Relaxed point defects in Mg4Co7Ge (Amm2)

Each is one defect in a periodic cell, named by the atoms that it adds and removes. Nearby atoms may have rearranged, and its site needn't be the most stable one. Unless it was free, the lattice is the bulk crystal's, which may come from another functional.

One interstitial H atom (Co21Ge3HMg12, net moment 31.4 μB), relaxed in r2SCAN with the lattice free:
37
Lattice="-0.004 7.273 4.2079 0 -14.546 0 7.9784 14.546 -0.0076" pbc="T T T"
Co 2.013 -9.706 0.035
Co 2.073 -4.853 0.013
Co 2.013 -0.001 0.035
Co 5.972 -0.004 0.036
Co 5.972 4.844 0.036
Co 5.891 9.693 0.003
Co 0.008 -13.33 0.693
Co 0.008 -10.922 0.693
Co 0.009 -8.475 0.676
Co 0.048 -6.147 0.658
Co 0.048 -3.56 0.658
Co 0.009 -1.232 0.676
H 7.166 9.693 1.195
Mg 2.528 -7.281 1.368
Mg 2.528 -2.425 1.368
Co 3.988 -0.013 1.371
Mg 2.526 2.42 1.365
Mg 5.436 2.42 1.417
Co 3.988 4.853 1.371
Mg 5.461 7.265 1.371
Mg 5.461 12.121 1.371
Co 3.987 9.693 1.521
Ge 0 -7.276 2.773
Mg 1.546 -4.853 2.797
Ge 0 -2.431 2.773
Mg 1.544 0 2.813
Ge 0.003 2.42 2.799
Mg 1.544 4.839 2.813
Mg 6.439 4.84 2.811
Mg 6.439 14.545 2.811
Mg 6.372 9.693 2.938
Co 3.988 -1.139 3.452
Co 3.991 1.185 3.52
Co 3.991 3.654 3.52
Co 3.988 5.978 3.452
Co 3.984 8.453 3.501
Co 3.984 10.932 3.501
